Relaxed structures from a DFT study of TeEt2 adsorbed on α-cristobalite SiO2(101) with 4.9 single silanols per nm²

They can include metastable forms and reference structures, such as a clean host or a free molecule. Learned potentials proposed many of the starting structures, and made any amorphous part.

A slab (C4H26O64Si32Te), relaxed in r2SCAN+rVV10 with the first 40 atoms held:
127
Lattice="12.8567 0 0 -2.0524 12.6918 0 0 0 29" pbc="T T F"
H 7.08 2.814 5
H 3.353 5.987 5
H -0.375 9.16 5
H 8.755 12.333 5
H 1.73 0.184 5.474
H 10.859 3.357 5.474
H 7.132 6.53 5.474
H 3.405 9.703 5.474
O 5.86 1.102 6.332
O 2.133 4.275 6.332
O 11.262 7.448 6.332
O 7.535 10.621 6.332
Si 6.589 2.542 6.355
Si 2.862 5.715 6.355
Si -0.866 8.888 6.355
Si 8.264 12.061 6.355
Si 2.254 0.294 6.843
O 9.267 0.518 6.773
Si 11.383 3.467 6.843
O 5.539 3.691 6.773
Si 7.656 6.64 6.843
O 1.812 6.864 6.773
Si 3.929 9.813 6.843
O 10.941 10.037 6.773
O 0 2.816 6.898
O 9.129 5.989 6.898
O 5.402 9.162 6.898
O 1.675 12.335 6.898
Si 5.232 0.017 7.345
O 2.383 1.84 7.29
Si 1.505 3.19 7.345
O 11.512 5.013 7.29
Si 10.634 6.363 7.345
O 7.785 8.186 7.29
Si 6.907 9.536 7.345
O 4.058 11.358 7.29
O 7.806 2.577 7.414
O 4.078 5.75 7.414
O 0.351 8.923 7.414
O 9.48 12.096 7.414
Si 1.649 8.065 7.847
Si 9.105 1.718 7.854
O 10.407 2.674 7.863
Si 5.376 4.892 7.854
O 6.68 5.845 7.865
O 2.953 9.018 7.866
Si 10.782 11.24 7.851
O -0.774 12.196 7.862
O 5.264 0.661 8.823
O 1.539 3.836 8.821
O 10.63 6.994 8.832
O 6.936 10.159 8.831
O 1.433 7.483 9.338
O 8.916 1.141 9.352
O 5.16 4.334 9.355
O 10.612 10.673 9.353
O 0.054 2.181 10.211
O 1.778 11.668 10.229
Si 4.6 0.401 10.263
Si 0.854 3.587 10.254
O 9.19 5.36 10.301
Si 9.979 6.775 10.292
O 5.49 8.501 10.269
Si 6.282 9.916 10.281
O 3.566 1.596 10.599
O -0.155 4.799 10.587
O 8.984 7.997 10.641
O 5.259 11.129 10.594
Si 9.387 1.355 10.889
Si 5.643 4.518 10.891
Si 1.932 7.68 10.862
Si 11.09 10.903 10.884
O 10.864 0.752 11.133
O 7.111 3.89 11.092
O 3.396 7.041 11.075
O -0.298 10.287 11.144
O 2.066 9.243 11.249
O -1.646 12.473 11.246
O 9.493 2.921 11.261
O 5.753 6.072 11.317
O 5.754 0.419 11.396
Si 12.407 1.144 11.358
O 2.007 3.583 11.391
Si 8.643 4.29 11.396
O 11.164 6.783 11.394
Si 4.93 7.462 11.38
O 7.434 9.944 11.411
Si 1.255 10.635 11.369
Si 3.329 2.72 11.742
Si -0.383 5.91 11.744
Si 5.026 12.246 11.744
O 8.343 0.558 11.836
O 4.596 3.719 11.837
O 0.893 6.908 11.835
Si 8.785 9.129 11.794
O 10.037 10.147 11.838
O -0.222 1.85 12.814
O 5.143 8.22 12.801
O 1.506 11.309 12.834
O 8.748 4.914 12.888
H 2.426 11.294 13.14
H 0.677 1.784 13.163
O 2.986 1.996 13.162
H -0.444 4.247 13.246
H 9.622 5.132 13.229
O -0.672 5.181 13.168
O 4.675 11.505 13.154
H 3.35 1.116 13.309
O 8.676 8.486 13.272
H 5.081 10.641 13.297
H 7.927 7.912 13.449
H 2.263 5.687 13.628
H 4.815 7.785 13.624
H 2.294 8.532 13.75
H 3.596 4.707 14.242
C 2.718 5.283 14.534
H 0.353 7.157 14.641
H -0.009 8.88 14.651
H 1.423 3.587 14.783
C 2.087 8.446 14.816
C 0.636 8.11 15.088
H 2.387 9.383 15.29
C 1.75 4.458 15.359
H 0.868 5.033 15.642
Te 3.51 7.003 15.589
H 0.43 8.059 16.158
H 2.219 4.088 16.271

A slab (C4H26O64Si32Te), relaxed in r2SCAN+rVV10 with the first 40 atoms held:
127
Lattice="12.8567 0 0 -2.0524 12.6918 0 0 0 29" pbc="T T F"
H 7.08 2.814 5
H 3.353 5.987 5
H -0.375 9.16 5
H 8.755 12.333 5
H 1.73 0.184 5.474
H 10.859 3.357 5.474
H 7.132 6.53 5.474
H 3.405 9.703 5.474
O 5.86 1.102 6.332
O 2.133 4.275 6.332
O 11.262 7.448 6.332
O 7.535 10.621 6.332
Si 6.589 2.542 6.355
Si 2.862 5.715 6.355
Si -0.866 8.888 6.355
Si 8.264 12.061 6.355
Si 2.254 0.294 6.843
O 9.267 0.518 6.773
Si 11.383 3.467 6.843
O 5.539 3.691 6.773
Si 7.656 6.64 6.843
O 1.812 6.864 6.773
Si 3.929 9.813 6.843
O 10.941 10.037 6.773
O 0 2.816 6.898
O 9.129 5.989 6.898
O 5.402 9.162 6.898
O 1.675 12.335 6.898
Si 5.232 0.017 7.345
O 2.383 1.84 7.29
Si 1.505 3.19 7.345
O 11.512 5.013 7.29
Si 10.634 6.363 7.345
O 7.785 8.186 7.29
Si 6.907 9.536 7.345
O 4.058 11.358 7.29
O 7.806 2.577 7.414
O 4.078 5.75 7.414
O 0.351 8.923 7.414
O 9.48 12.096 7.414
Si 1.648 8.065 7.849
Si 9.105 1.718 7.855
O 10.407 2.673 7.864
Si 5.376 4.893 7.854
O 6.681 5.845 7.865
O 2.954 9.016 7.866
Si 10.782 11.24 7.851
O -0.774 12.195 7.862
O 5.269 0.657 8.823
O 1.538 3.833 8.823
O 10.635 6.994 8.831
O 6.94 10.153 8.833
O 1.421 7.494 9.343
O 8.913 1.145 9.354
O 5.163 4.338 9.358
O 10.607 10.674 9.353
O 0.061 2.162 10.206
O 1.793 11.64 10.215
Si 4.604 0.379 10.259
Si 0.857 3.571 10.255
O 9.201 5.341 10.284
Si 9.985 6.76 10.288
O 5.492 8.486 10.263
Si 6.287 9.9 10.283
O 3.56 1.566 10.595
O -0.16 4.774 10.597
O 8.981 7.973 10.642
O 5.264 11.111 10.6
Si 9.384 1.348 10.892
Si 5.64 4.512 10.896
Si 1.926 7.671 10.868
Si 11.088 10.895 10.884
O 3.393 7.029 11.047
O 10.862 0.746 11.13
O 7.113 3.895 11.099
O -0.298 10.28 11.133
O 9.49 2.912 11.277
O 5.74 6.062 11.344
O 2.059 9.228 11.281
O -1.649 12.462 11.26
O 5.756 0.402 11.395
Si 12.406 1.135 11.358
O 2.013 3.562 11.389
Si 8.648 4.287 11.392
O 11.167 6.767 11.391
Si 4.918 7.456 11.376
O 7.438 9.92 11.415
Si 1.254 10.626 11.367
Si 3.331 2.691 11.736
Si -0.384 5.89 11.749
Si 5.029 12.229 11.747
O 8.342 0.546 11.837
O 4.601 3.688 11.83
O 0.896 6.88 11.835
Si 8.791 9.106 11.795
O 10.036 10.133 11.834
O -0.226 1.85 12.81
O 5.1 8.23 12.792
O 1.493 11.337 12.818
O 8.768 4.937 12.875
H 2.404 11.306 13.144
H 0.672 1.783 13.162
O 2.997 1.959 13.156
H -0.464 4.229 13.245
H 9.654 5.106 13.217
O -0.684 5.166 13.174
O 4.682 11.488 13.158
H 3.308 1.051 13.261
O 8.698 8.456 13.271
H 5.063 10.61 13.282
H 8.074 7.738 13.404
H 4.906 7.731 13.62
H 2.695 5.553 13.653
H 2.651 8.873 14.127
H 1.461 7.58 14.241
H 3.748 4.292 14.299
C 3.027 5.063 14.57
H 1.373 3.715 14.793
C 1.938 8.388 14.797
H 1.16 9.116 15.045
C 1.873 4.497 15.372
H 1.128 5.258 15.606
Te 4.223 6.486 15.675
C 2.613 7.882 16.055
H 2.217 4.049 16.305
H 3.092 8.684 16.618
H 1.918 7.376 16.723

A slab (C4H26O64Si32Te), relaxed in r2SCAN+rVV10 with the first 40 atoms held:
127
Lattice="12.8567 0 0 -2.0524 12.6918 0 0 0 29" pbc="T T F"
H 7.08 2.814 5
H 3.353 5.987 5
H -0.375 9.16 5
H 8.755 12.333 5
H 1.73 0.184 5.474
H 10.859 3.357 5.474
H 7.132 6.53 5.474
H 3.405 9.703 5.474
O 5.86 1.102 6.332
O 2.133 4.275 6.332
O 11.262 7.448 6.332
O 7.535 10.621 6.332
Si 6.589 2.542 6.355
Si 2.862 5.715 6.355
Si -0.866 8.888 6.355
Si 8.264 12.061 6.355
Si 2.254 0.294 6.843
O 9.267 0.518 6.773
Si 11.383 3.467 6.843
O 5.539 3.691 6.773
Si 7.656 6.64 6.843
O 1.812 6.864 6.773
Si 3.929 9.813 6.843
O 10.941 10.037 6.773
O 0 2.816 6.898
O 9.129 5.989 6.898
O 5.402 9.162 6.898
O 1.675 12.335 6.898
Si 5.232 0.017 7.345
O 2.383 1.84 7.29
Si 1.505 3.19 7.345
O 11.512 5.013 7.29
Si 10.634 6.363 7.345
O 7.785 8.186 7.29
Si 6.907 9.536 7.345
O 4.058 11.358 7.29
O 7.806 2.577 7.414
O 4.078 5.75 7.414
O 0.351 8.923 7.414
O 9.48 12.096 7.414
Si 10.782 11.24 7.849
Si 9.105 1.717 7.853
O 10.407 2.675 7.863
Si 5.376 4.891 7.852
O 6.68 5.845 7.865
Si 1.652 8.065 7.852
O 2.953 9.022 7.864
O -0.774 12.196 7.863
O 5.257 0.667 8.819
O 1.532 3.839 8.819
O 10.621 6.989 8.836
O 6.926 10.179 8.821
O 8.922 1.128 9.347
O 5.16 4.313 9.344
O 1.467 7.497 9.354
O 10.612 10.666 9.35
O 0.033 2.206 10.222
O 5.483 8.51 10.248
O 1.75 11.692 10.225
Si 4.582 0.422 10.257
Si 0.844 3.608 10.253
O 9.188 5.375 10.336
Si 9.976 6.788 10.304
Si 6.261 9.932 10.265
O 3.557 1.622 10.591
O -0.158 4.828 10.58
O 8.984 8.015 10.646
O 5.232 11.136 10.591
Si 9.386 1.352 10.884
Si 5.65 4.509 10.876
Si 1.947 7.707 10.888
Si 11.08 10.916 10.879
O 10.86 0.747 11.15
O 7.112 3.87 11.083
O 3.418 7.102 11.139
O 9.5 2.92 11.237
O -0.313 10.299 11.171
O -1.647 12.488 11.222
O 5.783 6.073 11.253
O 2.056 9.275 11.266
O 5.739 0.438 11.388
Si 12.402 1.155 11.361
O 1.997 3.605 11.388
Si 8.64 4.279 11.406
O 11.168 6.812 11.402
Si 4.97 7.46 11.38
O 7.418 9.968 11.389
Si 1.243 10.662 11.374
Si 3.321 2.744 11.739
Si -0.377 5.932 11.747
Si 5.008 12.261 11.736
O 8.334 0.561 11.829
O 4.591 3.737 11.831
O 0.897 6.926 11.839
Si 8.761 9.15 11.788
O 10.02 10.17 11.841
O -0.215 1.833 12.828
O 5.2 8.13 12.847
O 1.493 11.358 12.831
O 8.733 4.85 12.915
H 0.703 1.82 13.138
H 2.411 11.334 13.142
O 2.959 2.014 13.152
H -0.435 4.265 13.247
H 9.591 5.129 13.248
O -0.68 5.194 13.164
H 6.08 8.022 13.231
O 8.493 8.472 13.228
O 4.642 11.539 13.153
H 3.357 1.154 13.322
H 5.05 10.685 13.334
H -0.685 8.704 13.451
H -0.987 11.155 13.818
H 9.08 8.733 13.974
H 1.591 8.077 14.328
H 10.377 11.868 14.434
C -0.528 8.405 14.488
H -0.817 7.358 14.585
C -1.531 11.417 14.724
H 1.164 9.7 14.874
C 0.895 8.646 14.952
H 1.54 0.583 15.124
Te 10.842 9.5 15.615
C -0.718 12.325 15.627
H 0.237 11.871 15.892
H 1.034 8.334 15.988
H -1.247 12.551 16.553

A slab (C4H26O64Si32Te), relaxed in r2SCAN+rVV10 with the first 40 atoms held:
127
Lattice="12.8567 0 0 -2.0524 12.6918 0 0 0 29" pbc="T T F"
H 7.08 2.814 5
H 3.353 5.987 5
H -0.375 9.16 5
H 8.755 12.333 5
H 1.73 0.184 5.474
H 10.859 3.357 5.474
H 7.132 6.53 5.474
H 3.405 9.703 5.474
O 5.86 1.102 6.332
O 2.133 4.275 6.332
O 11.262 7.448 6.332
O 7.535 10.621 6.332
Si 6.589 2.542 6.355
Si 2.862 5.715 6.355
Si -0.866 8.888 6.355
Si 8.264 12.061 6.355
Si 2.254 0.294 6.843
O 9.267 0.518 6.773
Si 11.383 3.467 6.843
O 5.539 3.691 6.773
Si 7.656 6.64 6.843
O 1.812 6.864 6.773
Si 3.929 9.813 6.843
O 10.941 10.037 6.773
O 0 2.816 6.898
O 9.129 5.989 6.898
O 5.402 9.162 6.898
O 1.675 12.335 6.898
Si 5.232 0.017 7.345
O 2.383 1.84 7.29
Si 1.505 3.19 7.345
O 11.512 5.013 7.29
Si 10.634 6.363 7.345
O 7.785 8.186 7.29
Si 6.907 9.536 7.345
O 4.058 11.358 7.29
O 7.806 2.577 7.414
O 4.078 5.75 7.414
O 0.351 8.923 7.414
O 9.48 12.096 7.414
Si 9.105 1.718 7.853
O 10.407 2.674 7.864
Si 5.378 4.894 7.85
O 6.68 5.847 7.865
Si 1.647 8.065 7.85
O 2.954 9.016 7.865
Si 10.782 11.24 7.852
O -0.773 12.196 7.862
O 5.266 0.658 8.823
O 1.542 3.83 8.823
O 10.632 6.99 8.834
O 6.936 10.157 8.832
O 8.909 1.139 9.35
O 5.178 4.325 9.349
O 1.418 7.495 9.344
O 10.608 10.678 9.355
O 0.051 2.166 10.2
O 1.796 11.642 10.221
Si 4.601 0.384 10.261
Si 0.854 3.572 10.253
O 9.186 5.355 10.299
Si 9.984 6.767 10.295
O 5.473 8.505 10.264
Si 6.28 9.911 10.282
O 3.554 1.567 10.598
O -0.155 4.782 10.588
O 8.988 7.986 10.647
O 5.264 11.128 10.602
Si 9.385 1.35 10.884
Si 5.647 4.511 10.886
Si 1.926 7.671 10.87
Si 11.09 10.9 10.887
O 3.396 7.031 11.034
O 10.859 0.74 11.12
O 7.113 3.889 11.125
O -0.296 10.286 11.135
O 9.498 2.916 11.257
O 5.753 6.066 11.315
O 2.062 9.228 11.28
O -1.649 12.469 11.261
O 5.755 0.417 11.395
Si 12.4 1.138 11.352
O 2.002 3.553 11.396
Si 8.652 4.285 11.399
O 11.167 6.763 11.398
Si 4.921 7.453 11.367
O 7.432 9.928 11.413
Si 1.258 10.625 11.372
Si 3.329 2.695 11.738
Si 5.028 12.246 11.749
O 8.341 0.562 11.839
O 4.589 3.705 11.812
Si -0.378 5.89 11.751
O 0.897 6.885 11.84
Si 8.786 9.119 11.798
O 10.037 10.139 11.837
O -0.25 1.861 12.804
O 5.108 8.184 12.806
O 1.5 11.331 12.824
O 8.791 4.907 12.893
H 0.64 1.796 13.176
O 3.03 1.978 13.171
H -0.477 4.201 13.213
O -0.68 5.144 13.165
H 9.678 5.135 13.197
H 2.409 11.286 13.154
O 4.679 11.516 13.164
H 3.333 1.067 13.274
O 8.678 8.48 13.278
H 5.077 10.65 13.316
H 7.94 7.892 13.459
H 3.096 6.013 13.598
H 5.263 7.607 13.59
H 5.509 4.151 13.929
H 3.192 4.397 14.307
C 2.859 5.421 14.483
H 1.769 5.403 14.58
H 7.089 4.206 14.703
C 6.015 4.217 14.889
H 5.805 2.143 15.403
Te 5.639 6.205 15.644
C 3.481 5.998 15.739
C 5.575 3.121 15.838
H 3.133 7.012 15.938
H 4.499 3.149 16.018
H 3.267 5.392 16.618
H 6.082 3.192 16.801

The free adsorbate (C4H10Te), relaxed in r2SCAN+rVV10:
15
C4H10Te
Te 1.715 0.453 0.698
C -1.136 1.566 0.134
C 0.321 1.865 -0.164
H -1.437 0.601 -0.275
H -1.325 1.546 1.207
H -1.782 2.327 -0.314
H 0.628 2.828 0.247
H 0.524 1.882 -1.235
C -0.014 -2.121 0.378
C 0.957 -1.253 -0.401
H -0.361 -2.957 -0.238
H 0.457 -2.537 1.27
H -0.887 -1.556 0.705
H 0.505 -0.828 -1.298
H 1.836 -1.815 -0.713
